Relaxed structures from a DFT study of WCl4 (C2/m)

They can include metastable forms and reference structures, such as a clean host or a free molecule. Learned potentials proposed many of the starting structures, and made any amorphous part.

A crystal (WCl4), relaxed in rev-vdW-DF2:
{"group": "C2/m", "cell": {"a": 11.804, "b": 6.462, "c": 8.181, "beta": 131.39}, "sites": [["Cl", "4i", 0.1842, 0.5, 0.1538], ["Cl", "4i", 0.2205, 0, 0.1839], ["Cl", "8j", 0.0292, 0.2381, 0.3061], ["W", "4g", 0, 0.2052, 0]]}
